Relaxed structures from a DFT study of Si2H6 adsorbed on amorphous Si3N4 with 4.3 NH2 and 4.3 NH per nm²

They can include metastable forms and reference structures, such as a clean host or a free molecule. Learned potentials proposed many of the starting structures, and made any amorphous part.

A slab (H34N46Si33), relaxed in r2SCAN+rVV10 with the first 39 atoms held:
113
Lattice="10.7284 0 0 0.5929 10.8538 0 0 0 30" pbc="T T F"
H 2.188 4.547 5
H 5.754 2.33 5.18
H 10.494 4.261 5.169
H 3.997 7.335 5.398
H 6.981 8.052 5.417
H 3.483 2.948 5.589
H 6.258 10.457 5.727
H 5.228 4.859 5.786
Si 1.007 4.577 5.898
H 1.956 8.568 6.009
H 10.335 1.802 6.179
N 3.734 6.919 6.282
Si 5.192 1.868 6.478
N 3.711 2.662 6.536
N 8.811 6.255 6.483
H 2.967 10.382 6.474
N 5.474 0.144 6.553
H 8.732 0.884 6.606
H 11.187 8.916 6.608
N 0.959 6.191 6.706
Si 7.428 7.49 6.714
N 8.138 0.096 6.828
Si 4.791 5.75 6.882
Si 2.231 7.385 6.867
N 10.335 8.554 7.019
N 1.193 3.546 7.276
Si 10.277 6.88 7.401
N 3.258 10.443 7.433
Si 10.619 2.415 7.501
N 6.178 6.616 7.522
Si 6.697 0.455 7.707
N 6.376 2.136 7.84
Si 2.889 3.427 7.774
Si 9.291 9.658 7.783
Si 8.696 4.95 7.914
N 7.897 8.588 7.904
N 9.094 3.269 7.985
N 3.942 4.813 8.137
N 2.371 7.853 8.543
Si 2.261 0.795 8.616
N 0.539 1.137 8.56
Si 3.486 9.261 8.63
Si 7.496 3.03 8.837
N 9.803 5.961 8.786
N 7.274 4.74 8.891
N 3.073 2.263 8.999
N 4.98 8.628 9.004
Si 6.639 8.916 9.041
Si 6.425 6.2 9.215
N 7.102 10.531 9.343
N 9.646 10.523 9.315
Si 3.922 5.097 9.822
N 3.426 10.56 9.807
Si 10.527 0.267 9.896
Si 1.964 7.072 10.105
N 7.041 7.587 10.097
N 5.012 6.286 10.242
N 2.299 5.349 10.279
Si 10.035 5.743 10.447
N 7.789 2.459 10.457
Si 8.424 10.339 10.508
Si 3.657 2.451 10.621
N 4.643 3.79 10.587
Si 4.7 7.944 10.62
N 0.967 9.679 10.604
N 10.528 4.111 10.824
N 11.108 7.054 10.762
N 3.032 7.995 11.148
N 4.742 1.268 11.237
N 10.488 1.356 11.268
Si 9.435 2.771 11.273
Si 4.378 10.706 11.261
Si 1.461 4.263 11.391
Si 10.634 8.58 11.419
N 8.956 8.865 11.37
Si 6.451 1.774 11.539
H 5.093 4.017 11.469
N 8.723 6.019 11.51
Si 7.92 7.508 11.544
N 2.232 2.708 11.591
N 5.266 9.278 11.589
Si 2.141 9.371 11.842
N 7.388 0.391 11.897
Si 1.275 1.404 12.228
H 8.587 5.323 12.235
N 2.944 10.835 12.315
H 5.727 9.105 12.476
H 7.845 10.669 12.715
N 6.189 2.859 12.834
N 9.006 3.192 12.907
H 4.439 5.605 12.888
N 0.847 8.828 12.872
N 1.542 4.993 12.966
H 1.084 5.892 13.044
N 7.053 7.634 13.045
H 6.913 3.452 13.208
H 6.516 6.82 13.321
H 8.561 2.43 13.408
H 5.398 2.725 13.442
H 9.852 3.412 13.424
H 0.937 8.188 13.647
H 1.24 4.386 13.72
N 0.794 1.845 13.834
H 7.639 7.9 13.826
H 10.762 1.278 14.192
Si 4.264 5.367 14.336
H 1.562 1.77 14.491
H 3.741 4.011 14.633
H 3.408 8.387 14.721
H 5.642 5.409 14.931
H 1.611 6.902 15.33
Si 3.086 7.091 15.377
H 3.472 7.192 16.81

A slab (H34N46Si33), relaxed in r2SCAN+rVV10 with the first 39 atoms held:
113
Lattice="10.7284 0 0 0.5929 10.8538 0 0 0 30" pbc="T T F"
H 2.188 4.547 5
H 5.754 2.33 5.18
H 10.494 4.261 5.169
H 3.997 7.335 5.398
H 6.981 8.052 5.417
H 3.483 2.948 5.589
H 6.258 10.457 5.727
H 5.228 4.859 5.786
Si 1.007 4.577 5.898
H 1.956 8.568 6.009
H 10.335 1.802 6.179
N 3.734 6.919 6.282
Si 5.192 1.868 6.478
N 3.711 2.662 6.536
N 8.811 6.255 6.483
H 2.967 10.382 6.474
N 5.474 0.144 6.553
H 8.732 0.884 6.606
H 11.187 8.916 6.608
N 0.959 6.191 6.706
Si 7.428 7.49 6.714
N 8.138 0.096 6.828
Si 4.791 5.75 6.882
Si 2.231 7.385 6.867
N 10.335 8.554 7.019
N 1.193 3.546 7.276
Si 10.277 6.88 7.401
N 3.258 10.443 7.433
Si 10.619 2.415 7.501
N 6.178 6.616 7.522
Si 6.697 0.455 7.707
N 6.376 2.136 7.84
Si 2.889 3.427 7.774
Si 9.291 9.658 7.783
Si 8.696 4.95 7.914
N 7.897 8.588 7.904
N 9.094 3.269 7.985
N 3.942 4.813 8.137
N 2.371 7.853 8.543
Si 2.264 0.795 8.616
N 0.542 1.139 8.559
Si 3.486 9.261 8.63
Si 7.495 3.03 8.837
N 9.803 5.961 8.787
N 7.274 4.742 8.892
N 3.077 2.263 8.998
N 4.98 8.627 9
Si 6.638 8.919 9.04
Si 6.425 6.202 9.216
N 7.103 10.532 9.342
N 9.646 10.526 9.31
Si 3.921 5.096 9.823
N 3.429 10.56 9.807
Si 10.527 0.268 9.893
Si 1.965 7.072 10.103
N 7.033 7.593 10.104
N 5.012 6.285 10.242
N 2.299 5.348 10.284
Si 10.035 5.744 10.449
N 7.785 2.459 10.457
Si 8.427 10.344 10.505
Si 3.654 2.448 10.622
N 4.635 3.792 10.598
Si 4.704 7.945 10.617
N 0.969 9.682 10.604
N 10.525 4.112 10.828
N 11.11 7.054 10.761
N 3.034 7.997 11.141
N 4.74 1.269 11.241
N 10.48 1.355 11.264
Si 9.428 2.77 11.272
Si 4.377 10.706 11.266
Si 1.461 4.256 11.386
Si 10.64 8.581 11.416
N 8.966 8.869 11.358
Si 6.447 1.775 11.542
H 5.084 4.021 11.48
N 8.723 6.025 11.511
Si 7.927 7.518 11.544
N 2.223 2.698 11.582
N 5.257 9.277 11.594
Si 2.145 9.37 11.838
N 7.383 0.389 11.896
Si 1.266 1.399 12.224
H 8.589 5.333 12.241
N 2.94 10.836 12.315
H 5.79 9.124 12.444
H 7.848 10.67 12.718
N 6.191 2.858 12.838
N 8.993 3.192 12.905
N 0.855 8.821 12.872
N 1.549 4.97 12.973
H 1.169 5.908 13.027
N 7.08 7.689 13.045
H 4.49 5.847 13.064
H 6.901 3.481 13.189
H 6.448 6.951 13.329
H 8.522 2.44 13.396
H 5.369 2.771 13.414
H 9.842 3.376 13.432
H 0.96 8.164 13.63
H 1.122 4.393 13.691
N 0.759 1.836 13.822
H 7.675 7.921 13.83
H 10.721 1.266 14.161
H 1.511 1.777 14.498
H 3.545 2.902 14.527
Si 4.02 6.053 14.455
H 2.943 7.07 14.512
H 5.176 6.626 15.214
Si 3.424 4.041 15.477
H 2.021 4.066 15.967
H 4.301 3.74 16.642

A slab (H34N46Si33), relaxed in r2SCAN+rVV10 with the first 39 atoms held:
113
Lattice="10.7284 0 0 0.5929 10.8538 0 0 0 30" pbc="T T F"
H 2.188 4.547 5
H 5.754 2.33 5.18
H 10.494 4.261 5.169
H 3.997 7.335 5.398
H 6.981 8.052 5.417
H 3.483 2.948 5.589
H 6.258 10.457 5.727
H 5.228 4.859 5.786
Si 1.007 4.577 5.898
H 1.956 8.568 6.009
H 10.335 1.802 6.179
N 3.734 6.919 6.282
Si 5.192 1.868 6.478
N 3.711 2.662 6.536
N 8.811 6.255 6.483
H 2.967 10.382 6.474
N 5.474 0.144 6.553
H 8.732 0.884 6.606
H 11.187 8.916 6.608
N 0.959 6.191 6.706
Si 7.428 7.49 6.714
N 8.138 0.096 6.828
Si 4.791 5.75 6.882
Si 2.231 7.385 6.867
N 10.335 8.554 7.019
N 1.193 3.546 7.276
Si 10.277 6.88 7.401
N 3.258 10.443 7.433
Si 10.619 2.415 7.501
N 6.178 6.616 7.522
Si 6.697 0.455 7.707
N 6.376 2.136 7.84
Si 2.889 3.427 7.774
Si 9.291 9.658 7.783
Si 8.696 4.95 7.914
N 7.897 8.588 7.904
N 9.094 3.269 7.985
N 3.942 4.813 8.137
N 2.371 7.853 8.543
Si 2.263 0.795 8.616
N 0.541 1.138 8.559
Si 3.486 9.261 8.63
Si 7.495 3.03 8.837
N 9.803 5.961 8.787
N 7.274 4.741 8.892
N 3.076 2.263 8.998
N 4.98 8.626 9
Si 6.639 8.918 9.04
Si 6.425 6.201 9.216
N 7.103 10.532 9.342
N 9.646 10.525 9.311
Si 3.921 5.096 9.823
N 3.429 10.56 9.807
Si 10.527 0.267 9.893
Si 1.965 7.072 10.103
N 7.034 7.592 10.102
N 5.012 6.285 10.243
N 2.299 5.348 10.285
Si 10.036 5.744 10.449
N 7.786 2.458 10.456
Si 8.426 10.343 10.506
Si 3.654 2.448 10.623
N 4.636 3.791 10.597
Si 4.704 7.945 10.617
N 0.968 9.681 10.605
N 10.525 4.111 10.826
N 11.111 7.053 10.761
N 3.035 7.997 11.141
N 4.74 1.268 11.24
N 10.48 1.355 11.263
Si 9.429 2.769 11.271
Si 4.377 10.706 11.265
Si 1.46 4.255 11.387
Si 10.639 8.579 11.417
N 8.965 8.867 11.361
Si 6.447 1.775 11.541
H 5.085 4.021 11.477
N 8.726 6.025 11.512
Si 7.926 7.516 11.543
N 2.223 2.698 11.583
N 5.258 9.277 11.593
Si 2.145 9.369 11.839
N 7.383 0.39 11.896
Si 1.266 1.398 12.224
H 8.584 5.327 12.234
N 2.941 10.835 12.315
H 5.789 9.126 12.444
H 7.848 10.67 12.718
N 6.188 2.86 12.836
N 8.993 3.193 12.903
N 0.856 8.818 12.872
N 1.544 4.967 12.975
H 1.157 5.902 13.033
N 7.07 7.678 13.041
H 4.469 5.832 13.051
H 6.898 3.48 13.191
H 6.427 6.943 13.307
H 8.524 2.44 13.395
H 5.367 2.769 13.411
H 9.84 3.383 13.43
H 0.963 8.161 13.631
H 1.123 4.385 13.692
N 0.758 1.834 13.821
H 7.662 7.886 13.835
H 10.717 1.266 14.158
Si 4.014 6.021 14.45
H 1.508 1.769 14.499
H 3.553 2.863 14.517
H 2.939 7.038 14.532
H 5.179 6.586 15.201
Si 3.439 4.001 15.47
H 2.042 4.02 15.977
H 4.331 3.703 16.624

A slab (H34N46Si33), relaxed in r2SCAN+rVV10 with the first 39 atoms held:
113
Lattice="10.7284 0 0 0.5929 10.8538 0 0 0 30" pbc="T T F"
H 2.188 4.547 5
H 5.754 2.33 5.18
H 10.494 4.261 5.169
H 3.997 7.335 5.398
H 6.981 8.052 5.417
H 3.483 2.948 5.589
H 6.258 10.457 5.727
H 5.228 4.859 5.786
Si 1.007 4.577 5.898
H 1.956 8.568 6.009
H 10.335 1.802 6.179
N 3.734 6.919 6.282
Si 5.192 1.868 6.478
N 3.711 2.662 6.536
N 8.811 6.255 6.483
H 2.967 10.382 6.474
N 5.474 0.144 6.553
H 8.732 0.884 6.606
H 11.187 8.916 6.608
N 0.959 6.191 6.706
Si 7.428 7.49 6.714
N 8.138 0.096 6.828
Si 4.791 5.75 6.882
Si 2.231 7.385 6.867
N 10.335 8.554 7.019
N 1.193 3.546 7.276
Si 10.277 6.88 7.401
N 3.258 10.443 7.433
Si 10.619 2.415 7.501
N 6.178 6.616 7.522
Si 6.697 0.455 7.707
N 6.376 2.136 7.84
Si 2.889 3.427 7.774
Si 9.291 9.658 7.783
Si 8.696 4.95 7.914
N 7.897 8.588 7.904
N 9.094 3.269 7.985
N 3.942 4.813 8.137
N 2.371 7.853 8.543
Si 2.26 0.795 8.615
N 0.538 1.137 8.561
Si 3.484 9.261 8.629
Si 7.497 3.029 8.837
N 9.803 5.959 8.787
N 7.274 4.74 8.891
N 3.076 2.261 8.997
N 4.978 8.626 8.998
Si 6.638 8.917 9.039
Si 6.424 6.198 9.215
N 7.101 10.53 9.343
N 9.645 10.518 9.316
Si 3.916 5.098 9.822
N 3.422 10.56 9.81
Si 10.524 0.268 9.897
Si 1.961 7.069 10.099
N 7.037 7.588 10.097
N 5.012 6.283 10.247
N 2.289 5.347 10.264
N 7.79 2.461 10.457
Si 10.04 5.742 10.451
Si 8.422 10.34 10.51
Si 3.652 2.447 10.621
N 4.629 3.793 10.596
Si 4.699 7.942 10.612
N 0.966 9.683 10.611
N 10.533 4.113 10.835
N 11.107 7.058 10.756
N 3.033 7.992 11.14
N 4.743 1.269 11.237
N 10.48 1.353 11.27
Si 9.435 2.774 11.276
Si 4.383 10.704 11.257
Si 1.471 4.263 11.399
Si 10.633 8.578 11.419
N 8.955 8.864 11.375
Si 6.45 1.779 11.541
H 5.081 4.025 11.474
N 8.728 6.024 11.514
Si 7.917 7.508 11.542
N 2.223 2.691 11.582
N 5.264 9.275 11.581
Si 2.145 9.361 11.838
N 7.388 0.394 11.897
Si 1.268 1.398 12.227
H 8.586 5.323 12.233
N 2.951 10.826 12.326
H 5.774 9.119 12.444
H 7.856 10.678 12.721
N 6.196 2.873 12.829
N 9.004 3.199 12.909
N 0.853 8.816 12.873
N 1.629 4.983 12.953
N 7.026 7.634 13.032
H 1.339 5.944 13.063
H 6.916 3.486 13.177
H 6.37 6.889 13.236
H 8.559 2.442 13.417
H 5.367 2.815 13.397
H 9.851 3.427 13.422
H 0.951 8.158 13.632
N 0.777 1.826 13.831
H 1.382 4.422 13.756
H 7.613 7.771 13.846
H 6.029 10.826 14.033
H 10.736 1.265 14.178
H 3.588 8.447 14.238
H 1.534 1.758 14.5
H 3.777 1.588 14.685
Si 4.44 0.316 15.076
Si 3.522 9.409 15.369
H 2.132 9.908 15.517
H 5.187 0.575 16.337
H 3.877 8.666 16.61
